Relaxed crystal structures

LaAcAl2O6 (P4/mmm), relaxed in r2SCAN:
{"group": "P4/mmm", "cell": {"a": 3.825, "c": 7.654}, "sites": [["La", "1a", 0, 0, 0], ["Ac", "1b", 0, 0, 0.5], ["Al", "2h", 0.5, 0.5, 0.2453], ["O", "1c", 0.5, 0.5, 0], ["O", "1d", 0.5, 0.5, 0.5], ["O", "4i", 0, 0.5, 0.2451]]}

LaAcAl2O6 (P4/mmm), relaxed in r2SCAN:
{"group": "P4/mmm", "cell": {"a": 5.412, "c": 3.822}, "sites": [["La", "1a", 0, 0, 0], ["Ac", "1c", 0.5, 0.5, 0], ["Al", "2e", 0, 0.5, 0.5], ["O", "2f", 0, 0.5, 0], ["O", "4k", 0.2471, 0.2471, 0.5]]}

LaAcAl2O6 (Pmma), relaxed in r2SCAN:
{"group": "Pmma", "cell": {"a": 5.412, "b": 3.825, "c": 10.817}, "sites": [["La", "2e", 0.25, 0, 0.1232], ["Ac", "2e", 0.25, 0, 0.6266], ["Al", "2f", 0.25, 0.5, 0.8775], ["Al", "2f", 0.25, 0.5, 0.3724], ["O", "2e", 0.25, 0, 0.8788], ["O", "2e", 0.25, 0, 0.3714], ["O", "2b", 0, 0.5, 0], ["O", "2d", 0, 0.5, 0.5], ["O", "4j", 0.0022, 0.5, 0.2468]]}
